Relaxed structures: amorphous SiO2/HfO2 with an oxide layer of 50% Al and 50% Sr

Each slab has the added oxide between SiO2 below and HfO2 above. Learned potentials melted, quenched and relaxed it. DFT then relaxed only its middle, for up to 12 steps.

A slab (Al4Hf24O106Si24Sr4), relaxed in r2SCAN:
162
Lattice="10.5 0 0 0 10.5 0 0 0 29" pbc="T T F"
O 7.549 8.555 5.263
O 9.002 6.321 5.444
O 10.416 8.448 5.399
O 5.518 10.246 5.607
O 6.22 2.295 5.794
Si 8.935 7.883 5.804
O 3.552 1.296 5.904
O 8.865 1.651 5.987
O 2.268 9.375 6.016
O 0.997 1.225 6.133
O 2.024 6.709 6.056
O 0.493 4.634 6.202
Si 5.123 1.172 6.284
O 8.237 4.099 6.254
Si 1.264 8.144 6.303
Si 6.49 9.203 6.341
Si 2.34 0.419 6.538
Si 7.66 2.62 6.506
Si 9.44 5.14 6.472
Si 1.809 5.321 6.923
Si 10.136 1.412 6.957
O 3.163 4.462 7.225
O 5.609 8.139 7.197
O 8.773 8.165 7.412
O 7.305 10.165 7.39
O 9.89 0.076 7.836
O 5.156 1.197 7.922
O 9.471 5.821 7.95
O 0.75 8.021 7.852
O 10.246 2.674 7.986
O 2.434 0.303 8.148
O 7.465 2.416 8.11
Si 8.641 9.618 8.114
O 1.423 5.681 8.476
O 5.323 3.706 8.622
Si 4.047 4.688 8.617
O 4.529 6.225 8.628
Si 0.167 6.698 8.648
Si 5.025 7.752 8.673
Si 6.013 2.256 8.819
O 3.753 8.69 9.089
Si 10.308 3.117 9.511
Si 2.92 10.03 9.467
O 6.288 7.827 9.693
O 8.361 9.553 9.675
O 3.324 4.34 10.023
O 10.249 7.075 10.136
O 1.213 2.916 10.2
O 9.115 3.699 10.259
O 1.554 9.888 10.304
O 3.96 0.37 10.36
O 6.108 1.76 10.352
Si 7.286 8.743 10.588
Si 5.346 0.562 11.134
Si 2.347 3.723 11.161
O 6.272 9.774 11.297
O 8.243 7.97 11.607
Si 9.809 7.475 11.69
Si 0.97 10.073 11.813
O 10.211 0.597 11.953
O 3.05 2.513 11.992
O 1.68 4.736 12.161
O 0.462 8.57 12.175
Sr 9.734 4.03 12.578
O 2.251 0.068 12.701
O 4.864 0.85 12.702
O 9.909 6.338 12.753
O 7.7 1.109 12.984
Si 3.229 1.325 13.064
Si 9.238 0.744 13.329
Al 6.247 1.243 13.94
Sr 1.515 6.545 13.932
O 9.908 2.025 14.118
O 5.843 2.904 14.102
O 9.291 9.837 14.086
O 8.236 4.187 14.34
O 3.237 1.681 14.603
Si 6.809 3.856 14.937
O 5.85 5.122 15.263
O 1.11 0.168 15.445
O 6.057 0.476 15.467
O 10.41 4.754 15.576
O 5.326 8.226 15.553
O 0.14 7.723 15.7
Hf 9.469 2.99 15.877
Hf 10.06 9.777 15.935
Al 2.498 0.974 16.091
O 2.548 6.384 16.128
O 7.421 3.057 16.285
Al 9.789 6.248 16.267
Hf 6.231 6.721 16.338
Al 5.063 9.762 16.282
O 8.851 0.874 16.446
Sr 3.741 4.135 16.41
O 8.155 6.695 16.557
O 3.445 10.165 16.801
O 2.005 2.408 16.996
Hf 7.017 1.279 17.403
Hf 1.633 7.467 17.417
O 5.115 2.224 17.533
O 5.24 6.038 17.837
O 0.453 9.32 17.839
O 6.071 9.809 17.768
O 9.975 2.941 17.925
O 0.07 6.283 17.912
Hf 1.626 2.919 18.911
O 3.129 4.323 18.872
O 2.9 7.41 18.921
O 8.259 0.152 18.987
O 7.19 2.479 19.014
O 3.048 1.714 19.509
Hf 4.915 2.585 19.465
O 8.278 4.899 19.543
Hf 4.294 6.045 19.546
O 8.343 8.111 19.506
Hf 9.951 9.731 19.543
Sr 3.254 9.842 19.535
Hf 8.971 3.112 19.647
Hf 9.464 6.433 19.633
Hf 6.729 9.427 19.599
O 0.362 0.971 20.029
O 5.614 0.675 20.104
O 0.357 4.226 20.084
O 5.497 7.884 20.069
O 5.449 4.43 20.154
O 0.361 7.945 20.157
O 4.301 2.659 21.74
O 9.553 2.662 21.73
O 4.302 6.155 21.74
O 9.554 6.154 21.73
O 4.306 9.655 21.738
O 9.557 9.654 21.73
O 1.581 2.65 21.932
O 6.828 2.654 21.935
O 1.581 6.15 21.934
O 6.83 6.153 21.936
O 1.583 9.651 21.929
O 6.831 9.653 21.931
Hf 0.471 0.899 22.214
Hf 5.718 0.903 22.224
Hf 0.467 4.401 22.217
Hf 5.716 4.404 22.225
Hf 0.47 7.899 22.215
Hf 5.719 7.904 22.224
Hf 3.051 2.649 23.324
Hf 8.306 2.654 23.318
Hf 3.053 6.149 23.324
Hf 8.307 6.152 23.319
Hf 3.053 9.649 23.322
Hf 8.307 9.652 23.316
O 1.906 0.898 23.745
O 4.349 0.903 23.695
O 7.161 0.902 23.745
O 9.601 0.905 23.684
O 1.905 4.398 23.747
O 4.346 4.404 23.698
O 7.159 4.403 23.748
O 9.599 4.406 23.691
O 1.906 7.901 23.746
O 4.348 7.902 23.695
O 7.16 7.904 23.746
O 9.601 7.902 23.686

A slab (Al4Hf24O106Si24Sr4), relaxed in r2SCAN:
162
Lattice="10.5 0 0 0 10.5 0 0 0 29" pbc="T T F"
O 5.884 4.93 5.341
O 6.747 2.186 5.427
O 7.482 9.965 5.493
O 4.007 6.961 5.625
O 6.456 7.503 5.639
O 4.28 2.982 5.79
O 2.08 8.963 5.833
O 2.395 1.121 5.909
Si 5.82 3.424 5.997
O 1.711 3.65 5.993
O 1.597 6.34 5.962
Si 5.43 6.338 6.068
Si 7.099 0.85 6.293
Si 2.645 7.499 6.315
Si 7.484 8.54 6.305
Si 2.865 2.581 6.43
O 9.919 5.189 6.412
O 8.898 7.745 6.351
Si 1.023 4.974 6.604
Si 1.762 10.338 6.664
O 0.201 0.15 6.993
O 5.765 0.5 7.193
Si 9.241 6.435 7.242
O 8.332 1.097 7.313
O 6.34 3.605 7.537
O 5.428 6.012 7.683
O 7.943 5.783 7.933
O 2.886 7.628 7.919
O 7.07 8.876 7.853
O 3.097 2.569 8.029
Si 9.657 0.679 8.123
O 2.472 10.2 8.107
O 1.308 4.886 8.206
Si 6.574 5.019 8.32
O 10.321 6.966 8.363
Si 6.027 9.979 8.443
Si 3.154 8.936 8.841
O 10.076 2.051 8.918
O 4.735 9.194 8.971
Si 0.471 3.553 9.153
O 9.254 10.113 9.247
O 6.722 0.267 9.687
Si 3.08 2.366 9.654
O 9.923 4.614 9.847
O 6.304 4.871 9.911
Si 10.378 6.25 9.873
O 1.724 3.182 10.065
O 4.441 3.057 10.172
O 2.989 0.95 10.345
O 2.656 8.767 10.346
Si 8.161 10.47 10.408
O 3.719 5.492 10.672
O 1.244 6.371 10.701
Si 4.946 4.428 10.839
O 9.173 6.843 10.793
Al 2.12 10.215 11.211
O 8.672 1.202 11.332
O 7.868 9.134 11.252
O 0.436 10.403 11.449
Si 2.443 5.852 11.675
Si 8.428 7.771 11.919
Sr 7.923 4.466 12.002
Sr 4.8 8.263 12.08
Si 10.062 0.964 12.284
O 0.435 2.384 12.271
O 5.503 4.324 12.319
O 7.101 6.954 12.412
O 1.89 4.553 12.524
O 2.905 9.956 12.74
O 3.103 6.787 12.784
Si 1.427 3.18 13.273
O 9.203 7.969 13.302
O 2.944 2.558 13.622
O 9.637 0.61 13.741
O 8.662 5.135 14.172
Sr 4.046 4.987 14.315
Si 2.829 9.632 14.302
Hf 7.83 7.111 14.546
O 4.248 8.896 14.552
O 0.621 3.365 14.663
O 5.157 1.292 14.878
Si 3.619 1.812 14.945
O 5.939 6.428 14.893
O 1.59 8.819 14.932
O 0.907 6.09 15.018
O 2.66 0.521 15.164
O 6.964 8.925 15.242
Hf 10.067 4.866 15.527
Sr 10.464 0.192 15.789
Al 1.732 7.335 15.809
Hf 5.091 7.829 16.04
Hf 6.408 0.243 16.078
O 3.501 2.923 16.115
O 8.193 1.327 16.327
O 3.347 6.71 16.277
O 8.839 6.653 16.263
O 5.245 9.494 17.233
O 9.182 4.298 17.426
O 6.496 7.336 17.498
O 1.29 7.535 17.523
O 1.401 1.406 17.608
O 1.314 4.558 17.583
O 6.66 4.317 17.714
O 6.207 1.337 17.782
Hf 7.869 2.576 17.851
Hf 7.901 5.985 17.907
Hf 2.664 2.988 17.961
Al 2.676 6.362 18.192
O 3.698 4.867 18.423
O 9.837 9.763 18.415
O 3.847 7.563 18.793
O 9.44 2.398 19.076
Hf 0.102 4.511 19.148
O 9.443 6.383 19.138
Hf 0.284 8.127 19.148
Hf 5.593 8.178 19.126
Hf 0.342 0.881 19.181
O 4.272 2.445 19.152
Hf 5.37 4.312 19.277
Al 5.63 1.201 19.47
O 1.433 2.917 19.71
O 1.492 6.198 19.669
O 6.523 6.192 19.679
O 6.311 9.99 19.727
O 6.742 2.707 19.752
O 1.464 9.717 19.764
O 0.226 1.05 21.344
O 5.477 1.047 21.346
O 5.473 4.536 21.348
O 0.224 8.036 21.343
O 5.475 8.037 21.341
O 0.222 4.537 21.354
O 2.75 1.04 21.535
O 8 1.043 21.542
O 2.747 4.536 21.548
O 2.746 8.034 21.532
O 7.997 8.041 21.539
O 7.998 4.54 21.551
Hf 1.63 2.787 21.834
Hf 6.882 2.791 21.836
Hf 1.63 6.284 21.833
Hf 6.882 6.289 21.83
Hf 1.635 9.787 21.821
Hf 6.885 9.791 21.829
Hf 4.216 1.036 22.925
Hf 9.47 1.041 22.929
Hf 4.218 4.535 22.931
Hf 9.466 4.539 22.937
Hf 4.215 8.034 22.92
Hf 9.466 8.04 22.926
O 0.258 2.787 23.308
O 5.506 2.789 23.305
O 0.257 6.292 23.305
O 5.506 6.288 23.297
O 0.258 9.791 23.288
O 3.067 9.785 23.346
O 5.506 9.788 23.293
O 3.067 2.783 23.36
O 8.319 2.789 23.364
O 3.068 6.29 23.357
O 8.317 6.295 23.359
O 8.319 9.79 23.357

A slab (Al4Hf24O106Si24Sr4), relaxed in r2SCAN:
162
Lattice="10.5 0 0 0 10.5 0 0 0 29" pbc="T T F"
O 0.84 8.941 5.318
O 9.098 7.178 5.561
O 5.346 7.885 5.637
O 3.725 9.862 5.581
O 8.989 4.465 5.823
O 6.382 10.398 5.772
O 1.665 0.791 5.885
O 8.192 1.866 5.978
O 2.261 3.598 6.049
O 4.191 5.452 6.013
O 6.791 5.821 6.038
Si 2.143 9.735 6.022
Si 9.937 8.491 6.097
Si 5.168 9.394 6.205
O 8.937 9.77 6.187
Si 8.383 5.905 6.307
Si 5.375 6.476 6.436
Si 7.77 0.373 6.486
Si 1.586 2.216 6.647
Si 9.028 3.075 6.675
Si 2.922 4.879 6.841
O 0.037 2.566 6.853
O 1.899 6.135 7.08
O 2.336 8.826 7.383
O 10.449 7.977 7.552
O 5.347 9.317 7.833
O 8.534 5.994 7.932
Si 1.474 7.513 7.86
O 2.355 1.893 8.034
O 5.153 6.781 8.033
O 7.542 0.557 8.081
O 8.458 3.424 8.172
O 3.437 4.273 8.272
Si 5.214 8.133 8.948
Si 8.52 4.809 9.043
Si 2.932 2.97 9.087
O 1.65 7.473 9.444
Si 8.124 0.975 9.565
O 4.296 2.392 9.645
O 9.556 1.797 9.807
O 6.637 8.206 9.805
O 9.899 4.49 9.88
O 7.249 4.975 10.015
O 4.092 7.986 10.034
O 1.64 3.12 10.131
O 6.858 1.697 10.258
O 8.406 10.072 10.347
Si 10.484 3.042 10.377
Si 2.582 8.043 10.693
Si 7.93 8.581 10.65
Si 5.387 2.106 10.791
O 2.512 9.696 10.957
Si 6.821 4.591 11.546
O 8.812 7.663 11.503
O 5.597 3.507 11.571
O 4.641 1.019 11.679
O 10.462 2.942 12.015
O 2.168 7.213 11.962
Si 3.481 10.397 12.087
O 8.126 3.949 12.211
O 6.316 5.848 12.378
O 4.417 9.257 12.677
O 2.488 0.815 13.002
Si 9.173 3.096 13.076
Sr 2.212 3.319 13.129
O 8.454 1.679 13.339
Sr 0.283 7.77 13.314
O 10.135 10.214 13.411
O 7.307 9.772 13.463
Si 8.624 0.147 13.869
Al 5.617 9.18 13.905
Si 6.189 5.97 14.016
Al 1.181 0.344 14.178
O 6.003 7.536 14.31
O 9.729 3.883 14.355
O 4.992 5.015 14.518
O 7.613 5.644 14.726
O 1.821 9.339 14.798
O 1.127 1.924 14.945
O 2.51 4.254 15.28
O 4.759 9.744 15.323
O 8.679 0.033 15.497
Al 8.527 4.466 15.637
O 10.129 7.378 15.675
Al 3.888 5.181 15.889
Sr 7.857 7.96 15.875
Sr 4.202 1.855 16.009
O 7.715 3.005 16.07
Hf 3.125 8.904 16.211
Hf 0.913 3.432 16.434
O 3.997 6.89 16.37
O 9.756 4.898 16.817
Hf 8.166 1.317 16.896
O 6.3 0.805 17.001
O 3.186 0.086 17.302
O 4.626 4.277 17.278
Hf 0.162 6.794 17.416
O 10.049 2.163 17.496
O 6.955 5.859 17.521
O 2.225 2.564 17.555
O 1.585 5.311 17.571
O 1.531 8.355 17.555
O 6.6 8.72 17.836
Hf 5.307 6.939 18.078
O 4.084 8.566 18.368
Hf 5.158 10.36 18.377
O 4.722 1.965 18.522
Si 4.899 3.581 18.731
O 9.075 7.258 18.691
O 8.741 0.27 18.798
Hf 7.829 5.377 19.237
O 4.016 6.122 19.249
Hf 2.3 9.03 19.336
Hf 2.7 1.768 19.352
Hf 2.322 5.255 19.428
Hf 7.854 8.941 19.391
Hf 9.847 2.017 19.462
O 8.849 3.667 19.463
O 6.216 4.027 19.551
O 3.608 3.648 19.748
O 1.076 0.267 19.753
O 1.353 7.082 19.839
O 3.647 0.037 19.851
O 1.051 3.273 19.863
O 6.608 7.074 19.855
O 6.402 10.295 19.914
O 2.408 1.812 21.505
O 7.657 1.824 21.497
O 2.41 5.318 21.504
O 7.66 5.31 21.497
O 2.406 8.815 21.505
O 7.654 8.811 21.496
O 5.13 1.817 21.691
O 10.383 1.817 21.691
O 5.133 5.315 21.689
O 10.385 5.318 21.696
O 5.129 8.817 21.692
O 10.38 8.817 21.691
Hf 1 0.066 21.987
Hf 6.246 0.067 21.98
Hf 1.002 3.566 21.987
Hf 6.253 3.566 21.982
Hf 1.002 7.067 21.989
Hf 6.249 7.066 21.979
Hf 3.668 1.814 23.087
Hf 8.915 1.816 23.081
Hf 3.67 5.314 23.085
Hf 8.915 5.314 23.083
Hf 3.664 8.814 23.088
Hf 8.913 8.814 23.08
O 7.623 0.067 23.445
O 7.624 7.063 23.449
O 2.373 0.065 23.459
O 4.816 0.066 23.512
O 10.063 0.066 23.509
O 2.379 3.567 23.457
O 4.821 3.565 23.51
O 7.626 3.568 23.458
O 10.067 3.564 23.511
O 2.376 7.067 23.46
O 4.819 7.064 23.508
O 10.065 7.067 23.512

A slab (Al4Hf24O106Si24Sr4), relaxed in r2SCAN:
162
Lattice="10.5 0 0 0 10.5 0 0 0 29" pbc="T T F"
O 9.739 0.756 5.337
O 1.187 9.284 5.466
O 8.251 6.157 5.748
O 9.006 8.667 5.665
O 8.738 3.546 5.763
Si 10.173 9.781 5.923
O 2.245 6.961 6.123
O 3.973 8.956 6.066
O 6.047 0.08 6.182
Si 9.345 2.083 6.247
O 5.645 2.652 6.273
O 3.972 4.904 6.273
O 6.487 8.022 6.335
Si 2.411 8.58 6.338
Si 8.047 7.609 6.462
Si 8.325 4.835 6.685
Si 5.438 9.182 6.741
O 3.032 2.526 6.791
O 0.265 2.458 6.913
Si 4.377 3.445 6.905
Si 6.451 1.424 6.985
O 8.058 1.578 7.108
Si 2.793 5.747 7.052
Si 1.647 2.975 7.546
O 1.712 4.614 7.524
O 6.914 4.845 7.532
O 10.213 9.863 7.544
O 9.506 5.06 7.798
O 2.159 9.079 7.874
O 8.411 7.379 8.071
O 3.34 6.514 8.364
O 5.422 9.258 8.384
O 5.941 1.275 8.518
O 4.755 3.789 8.465
O 0.404 7.352 8.467
Si 0.667 8.96 8.488
Si 9.608 6.411 8.696
Si 6.05 4.673 8.913
O 1.731 2.239 8.975
Si 5.325 0.046 9.323
O 5.543 6.078 9.617
O 3.807 0.409 9.725
Si 3.882 6.251 9.876
O 0.616 9.464 10.007
O 6.873 3.888 10.069
O 9.248 6.162 10.198
Si 1.039 2.372 10.437
O 3.428 4.865 10.554
O 10.38 1.336 10.724
O 6.156 10.212 10.666
O 3.496 7.57 10.774
O 8.669 9.974 10.824
O 0.653 3.875 10.875
Sr 7.612 7.534 11.02
Si 10.276 10.245 11.158
Si 3.653 0.901 11.257
O 2.344 1.991 11.409
Si 7.328 3.412 11.543
Si 7.413 0.212 11.585
O 7.475 1.811 11.639
O 4.677 2.097 11.595
Al 3.552 3.498 11.601
O 8.745 3.996 11.976
Si 3.945 8.393 12.119
O 3.586 10.014 12.09
Si 10.312 4.295 12.239
O 5.52 7.912 12.295
O 0.179 9.899 12.628
O 6.333 4.043 12.683
O 10.472 5.814 12.775
O 7.319 10.044 13.012
O 3.668 4.183 13.17
O 0.374 3.299 13.385
O 8.471 7.351 13.606
O 3.498 7.943 13.631
Si 5.141 4.363 13.757
Al 5.187 7.434 13.978
Si 9.714 6.357 14.141
Al 7.914 8.942 14.211
O 5.419 5.787 14.45
O 5.271 3.205 14.917
O 6.282 8.449 14.942
Sr 0.88 9.416 14.854
O 9.309 4.943 14.959
O 0.081 7.188 15.184
O 2.045 1.909 15.345
Hf 0.594 3.278 15.349
Sr 7.658 3.172 15.372
O 8.816 9.828 15.392
O 2.32 4.487 15.845
O 9.711 1.961 15.954
Hf 3.604 2.897 15.986
Al 6.268 8.484 16.66
Hf 9.064 0.388 17.107
O 7.228 1.629 17.327
Sr 9.295 5.892 17.279
O 6.926 7.034 17.339
O 4.785 9.18 17.341
O 4.154 1.577 17.405
O 0.501 4.045 17.48
O 0.174 9.768 17.467
O 7.211 4.338 17.586
O 7.335 9.585 17.591
O 4.082 4.136 17.653
Hf 2.199 5.401 17.737
O 3.823 6.681 17.971
Hf 5.726 0.517 18.05
O 1.057 6.937 18.086
Hf 5.642 5.617 18.189
O 9.314 1.841 18.774
Hf 7.553 3.04 19.101
Hf 0.344 8.582 19.07
O 2.103 1.958 19.216
Hf 0.37 2.995 19.216
O 9.18 7.26 19.159
Hf 4.095 8.347 19.157
Hf 3.857 2.845 19.268
Hf 7.564 8.277 19.28
O 5.722 1.882 19.492
O 2.252 4.509 19.579
O 5.776 7.118 19.572
O 2.282 9.194 19.569
O 9.16 4.254 19.67
O 5.714 4.382 19.719
O 5.635 9.712 19.674
O 9.092 9.705 19.672
O 0.427 3.22 21.309
O 3.951 3.221 21.311
O 7.439 3.218 21.314
O 0.442 8.47 21.307
O 3.961 8.472 21.304
O 7.451 8.469 21.309
O 0.442 0.498 21.5
O 3.947 0.499 21.498
O 7.445 0.499 21.507
O 0.444 5.746 21.507
O 3.949 5.747 21.508
O 7.445 5.749 21.513
Hf 2.194 4.64 21.791
Hf 5.697 4.634 21.8
Hf 9.191 4.633 21.797
Hf 2.196 9.889 21.784
Hf 5.698 9.885 21.788
Hf 9.193 9.884 21.79
Hf 0.438 1.971 22.892
Hf 3.943 1.97 22.892
Hf 7.441 1.971 22.899
Hf 0.448 7.223 22.893
Hf 3.952 7.225 22.892
Hf 7.45 7.225 22.899
O 2.192 0.83 23.31
O 5.689 0.825 23.315
O 9.194 0.825 23.317
O 2.186 3.27 23.259
O 5.691 3.268 23.277
O 9.185 3.268 23.275
O 2.198 6.083 23.316
O 5.697 6.079 23.324
O 9.2 6.078 23.321
O 2.202 8.523 23.256
O 5.702 8.521 23.267
O 9.198 8.52 23.27

A slab (Al4Hf24O106Si24Sr4), relaxed in r2SCAN:
162
Lattice="10.5 0 0 0 10.5 0 0 0 29" pbc="T T F"
O 8.508 2.124 5.43
O 8 7.351 5.441
O 0.157 7.94 5.398
O 2.84 7.321 5.48
O 0.565 1.267 5.585
O 5.411 6.386 5.645
O 2.162 9.77 5.595
O 5.884 2.443 5.67
O 3.276 1.653 5.801
O 7.429 4.682 5.799
O 9.048 9.944 5.796
Si 1.643 8.293 5.978
Si 9.2 8.319 6.047
Si 9.534 1 6.063
Si 7.337 3.072 6.104
Si 6.974 6.236 6.117
Si 1.981 0.748 6.21
Si 3.934 6.487 6.34
Si 4.66 1.943 6.62
O 3.195 5.057 6.565
O 4.979 0.571 7.435
O 9.196 7.953 7.65
O 1.437 8.235 7.574
O 9.583 1.3 7.667
O 7.467 2.858 7.712
O 4.41 3.12 7.709
O 7.012 6.582 7.718
O 4.149 7.168 7.781
O 1.915 0.639 7.856
Si 3.121 4.091 7.853
O 1.792 3.168 7.985
O 7.395 0.229 8.282
Si 8.22 1.629 8.47
Si 5.835 0.018 8.688
Si 8.152 7.243 8.678
Si 1.863 1.843 8.947
O 5.539 8.982 8.909
Si 1.551 8.472 9.142
O 3.179 4.981 9.172
Si 4.392 7.923 9.151
O 8.877 5.901 9.465
O 3.088 8.79 9.558
O 0.455 2.033 9.699
O 1.194 7.012 9.737
O 7.771 8.175 9.889
O 2.97 1.662 10.109
O 8.069 1.926 10.066
O 0.691 9.535 10.056
O 5.734 0.747 10.182
O 4.702 6.815 10.312
Si 3.807 5.47 10.551
Si 9.074 5.396 11.002
Si 6.943 1.343 11.101
O 9.618 3.86 11.109
O 4.652 4.232 11.107
Si 0.027 2.555 11.16
Si 1.275 6.729 11.316
O 2.594 5.83 11.565
Si 2.576 1.658 11.706
Si 0.847 9.606 11.687
O 9.949 1.207 11.779
O 10.318 6.235 11.759
O 1.447 2.803 11.958
O 7.855 5.634 12.011
O 1.992 0.192 12.14
O 7.587 0.227 12.136
O 6.386 2.559 12.071
O 1.531 8.141 12.146
Sr 7.83 8.071 12.111
Si 4.946 3.29 12.372
O 3.887 2.063 12.55
O 9.958 9.537 12.554
Si 9.047 0.49 12.984
O 5.019 4.249 13.674
O 8.878 1.924 13.796
Sr 7.645 4.065 13.973
O 1.984 5.141 14.082
O 8.867 10.181 14.615
Al 3.633 4.857 14.669
Sr 1.62 7.366 14.672
O 9.687 4.637 15.02
Al 9.085 1.337 15.469
O 3.106 3.442 15.499
Hf 1.081 3.949 15.539
O 9.891 7.674 15.515
O 3.844 6.383 15.664
O 0.189 2.03 15.861
Al 9.296 6.036 15.977
O 7.497 6.15 16.01
O 7.503 1.632 16.113
Al 9.149 9.15 16.053
O 0.961 5.752 16.482
O 9.659 0.031 17.096
Sr 3.811 1.922 17.06
Hf 3.875 7.071 17.508
O 8.325 8.495 17.482
O 1.583 3.254 17.592
O 2.038 8.204 17.58
O 5.56 8.243 17.596
O 5.791 3.192 17.671
O 9.271 5.928 17.822
Hf 7.155 6.787 17.856
Hf 0.338 1.596 17.977
Hf 7.114 1.74 18.002
O 9.054 2.758 18.013
O 2.168 0.551 18.078
O 5.387 0.532 18.171
O 5.246 5.838 18.239
Hf 0.715 6.638 18.232
O 2.617 5.859 18.647
Hf 5.713 9.449 19.241
Hf 1.912 9.503 19.23
Hf 9.02 9.452 19.21
O 7.539 0.195 19.348
Hf 5.667 4.21 19.327
Hf 9.082 4.273 19.313
Hf 2.01 4.063 19.363
O 7.394 5.384 19.365
O 0.139 0.136 19.488
O 0.282 8.127 19.642
O 3.804 8.598 19.648
O 3.826 3.202 19.72
O 0.351 5.299 19.662
O 0.387 2.793 19.81
O 7.266 2.928 19.824
O 7.307 8.122 19.755
O 2.061 4.101 21.431
O 5.558 4.107 21.428
O 9.059 4.102 21.426
O 2.061 9.349 21.43
O 5.559 9.356 21.427
O 9.056 9.352 21.427
O 2.058 1.572 21.623
O 5.558 1.579 21.621
O 9.059 1.575 21.623
O 2.058 6.822 21.624
O 5.558 6.83 21.627
O 9.059 6.824 21.617
Hf 0.31 2.689 21.912
Hf 3.808 2.692 21.912
Hf 7.309 2.693 21.91
Hf 0.309 7.938 21.909
Hf 3.807 7.941 21.914
Hf 7.309 7.943 21.91
Hf 2.058 0.102 23.014
Hf 5.558 0.106 23.011
Hf 9.057 0.104 23.012
Hf 2.058 5.352 23.016
Hf 5.558 5.356 23.015
Hf 9.058 5.355 23.01
O 0.308 1.25 23.442
O 3.808 1.252 23.438
O 7.307 1.253 23.436
O 0.308 4.059 23.384
O 3.809 4.06 23.387
O 7.309 4.061 23.383
O 0.305 6.501 23.438
O 3.806 6.502 23.442
O 7.311 6.503 23.437
O 0.307 9.308 23.381
O 3.81 9.31 23.387
O 7.309 9.311 23.385

A slab (Al4Hf24O106Si24Sr4), relaxed in r2SCAN:
162
Lattice="10.5 0 0 0 10.5 0 0 0 29" pbc="T T F"
O 2.934 7.616 5.234
O 2.021 5.082 5.388
O 2.283 10.496 5.602
O 10.009 3.853 5.753
O 4.697 5.555 5.792
Si 3.159 6.142 5.918
O 1.854 2.555 6.008
O 7.084 4.106 6.008
Si 2.674 8.983 6.116
Si 1.091 3.98 6.186
O 6.705 0.15 6.367
Si 2.622 1.268 6.586
O 4.266 1.364 6.574
Si 8.585 3.684 6.599
O 9.384 10.019 6.563
Si 6.032 5.204 6.682
O 4.204 9.258 6.693
O 8.49 2.088 6.943
O 6.965 6.523 6.936
O 1.292 8.655 6.947
Si 5.177 0.056 6.973
Si 8.154 0.487 7.094
O 9.471 7.399 7.166
Si 10.236 8.835 7.359
O 2.877 6.383 7.505
O 1.141 4.42 7.752
O 8.774 4.814 7.78
Si 8.352 6.4 7.798
O 2.164 1.002 8.146
O 5.543 4.683 8.156
O 5.476 10.496 8.536
Si 2.068 5.465 8.569
O 8.065 0.122 8.672
O 10.206 9.215 8.939
O 3.248 4.751 9.398
O 8.063 6.609 9.364
Si 4.811 5.189 9.534
O 1.098 6.203 9.614
Si 6.688 10.364 9.551
O 4.981 6.834 9.66
Si 2.518 1.143 9.777
Sr 8.595 2.764 10.189
O 1.819 10.274 10.285
O 4.027 1.331 10.366
O 1.747 2.427 10.367
O 6.468 9.007 10.35
Si 0.276 9.744 10.365
O 6.622 1.129 10.557
O 5.497 4.48 10.72
O 9.781 0.499 10.854
Si 8.168 6.135 10.943
Si 5.604 7.686 10.883
Si 0.716 5.894 11.197
O 9.693 6.434 11.329
O 0.493 4.264 11.414
O 7.869 4.624 11.394
Si 5.251 1.46 11.472
O 0.239 8.7 11.538
O 6.918 6.974 11.615
Si 1.454 3.016 11.88
O 4.574 8.075 12.037
O 1.82 6.519 12.159
O 5.651 2.659 12.385
Al 6.158 4.337 12.387
O 5.064 0.237 12.524
Si 9.811 0.955 12.47
O 8.708 2.136 12.536
O 0.713 1.745 12.612
O 2.544 3.47 12.934
O 4.965 5.339 13.198
Al 10.167 8.485 13.18
Hf 2.835 7.877 13.308
O 9.581 10.199 13.446
O 8.83 7.457 13.601
Sr 6.819 8.693 13.551
Al 8.663 3.277 13.896
O 7.205 4.219 13.964
Si 4.46 0.357 14.054
O 3.23 9.825 14.064
O 1.082 8.341 14.162
O 9.797 4.601 14.37
O 4.141 1.787 14.685
Si 4.973 5.901 14.687
O 3.744 6.978 14.752
O 5.825 10.414 14.909
Hf 2.775 3.269 14.952
Hf 8.409 6.079 15.032
O 6.408 6.635 15.026
O 1.183 2.141 15.34
O 8.874 2.331 15.363
Sr 1.023 10.225 15.7
O 4.535 4.692 15.756
Sr 6.423 2.918 16.119
Hf 10.397 3.527 16.109
O 1.741 4.624 16.074
O 9.081 7.434 16.274
O 4.506 8.981 16.502
Si 5.752 9.985 16.528
O 8.524 4.661 16.672
O 7.193 9.428 16.91
O 3.157 2.847 17.06
O 5.385 0.873 17.299
Hf 3.339 4.878 17.648
O 2.115 6.691 17.728
Hf 3.464 8.259 18.016
Hf 8.58 8.374 17.954
O 2.441 10.221 18.042
O 10.442 3.484 18.131
O 4.59 6.472 18.187
O 10.161 9.673 18.2
Hf 3.698 1.444 18.293
O 7.426 6.605 18.314
Hf 8.839 5.114 18.583
O 4.88 3.482 18.725
O 9.905 6.89 18.804
O 5.019 8.959 19.128
O 2.362 4.732 19.529
Hf 1.186 6.425 19.514
Hf 5.983 7.097 19.58
Hf 0.724 10.482 19.631
O 2.016 1.685 19.672
Al 0.595 3.117 19.833
O 7.502 8.863 19.816
O 7.612 4.232 19.891
O 2.55 8.034 19.892
O 4.587 1.159 20.067
O 10.059 1.539 20.123
O 10.239 4.763 20.194
Hf 5.785 3.404 20.508
Hf 5.931 10.137 20.68
O 6.923 1.654 20.842
O 4.996 5.451 20.755
O 7.407 6.608 21.138
O 5.378 8.102 21.372
O 1.851 9.911 21.37
O 1.486 3.267 21.495
O 1.705 6.526 21.51
O 9.862 9.886 21.494
Hf 3.062 1.275 21.632
Hf 8.701 4.955 21.75
O 9.748 6.745 21.748
Hf 8.668 1.132 21.784
O 4.111 3.093 21.785
Hf 3.005 4.887 21.81
Hf 3.293 8.311 21.819
O 9.357 3.05 21.989
O 4.289 10.235 22.057
Hf 8.364 8.254 22.155
O 7.361 10.048 22.153
O 6.792 4.467 22.529
Hf 5.919 6.331 22.608
O 3.923 6.478 22.87
Hf 0.669 9.984 23.083
Hf 0.493 3.099 23.189
Hf 0.608 6.637 23.209
O 1.881 1.316 23.295
O 1.962 8.363 23.449
O 9.877 1.134 23.477
O 1.874 4.742 23.518
O 9.898 4.925 23.53
O 7.194 7.458 23.56
O 9.935 8.395 23.634
